Relaxed crystal structures

FeSn (P6/mmm), relaxed in PBE:
{"group": "P6/mmm", "cell": {"a": 5.287, "c": 4.468}, "sites": [["Fe", "3f", 0.5, 0, 0], ["Sn", "1a", 0, 0, 0], ["Sn", "2d", "1/3", "2/3", 0.5]]}

FeRhSn (F-43m), relaxed in PBE:
{"group": "F-43m", "cell": {"a": 6.053}, "sites": [["Fe", "4a", 0, 0, 0], ["Sn", "4b", 0.5, 0.5, 0.5], ["Rh", "4c", 0.25, 0.25, 0.25]]}

Fe2RhSn (F-43m), relaxed in PBE:
{"group": "F-43m", "cell": {"a": 6.148}, "sites": [["Fe", "4a", 0, 0, 0], ["Sn", "4b", 0.5, 0.5, 0.5], ["Rh", "4c", 0.25, 0.25, 0.25], ["Fe", "4d", 0.75, 0.75, 0.75]]}

Fe5Rh9Sn5 (I-4), relaxed in PBE:
{"group": "I-4", "cell": {"a": 9.339, "c": 6.849}, "sites": [["Rh", "2b", 0, 0, 0.5], ["Rh", "8g", 0.3079, 0.1053, -0.0125], ["Rh", "8g", 0.3988, 0.7968, -0.0074], ["Fe", "8g", 0.2058, 0.9, 0.2467], ["Fe", "2c", 0, 0.5, 0.25], ["Sn", "8g", 0.0961, 0.1842, 0.23], ["Sn", "2d", 0, 0.5, 0.75]]}

Fe6Rh9Sn5 (I-4), relaxed in PBE:
{"group": "I-4", "cell": {"a": 9.284, "c": 7.012}, "sites": [["Rh", "2b", 0, 0, 0.5], ["Rh", "8g", 0.2992, 0.099, -0.0008], ["Rh", "8g", 0.4003, 0.7992, 0.001], ["Fe", "8g", 0.1944, 0.9031, 0.2402], ["Fe", "2c", 0, 0.5, 0.25], ["Fe", "2a", 0, 0, 0], ["Sn", "8g", 0.1005, 0.2002, 0.2486], ["Sn", "2d", 0, 0.5, 0.75]]}

Fe5Rh7Sn4 (I222), relaxed in PBE:
{"group": "I222", "cell": {"a": 5.876, "b": 11.746, "c": 6.992}, "sites": [["Fe", "2a", 0, 0, 0], ["Fe", "8k", 0.2431, 0.8793, 0.2404], ["Sn", "8k", 0.2511, 0.1258, 0.2497], ["Rh", "2b", 0.5, 0, 0], ["Rh", "2c", 0, 0, 0.5], ["Rh", "2d", 0, 0.5, 0], ["Rh", "4g", 0, 0.2484, 0], ["Rh", "4h", 0.5, 0.2506, 0]]}

FeCoSn (P63/mmc), relaxed in PBE:
{"group": "P6_3/mmc", "cell": {"a": 4.361, "c": 5.25}, "sites": [["Fe", "2a", 0, 0, 0], ["Sn", "2c", "1/3", "2/3", 0.25], ["Co", "2d", "1/3", "2/3", 0.75]]}
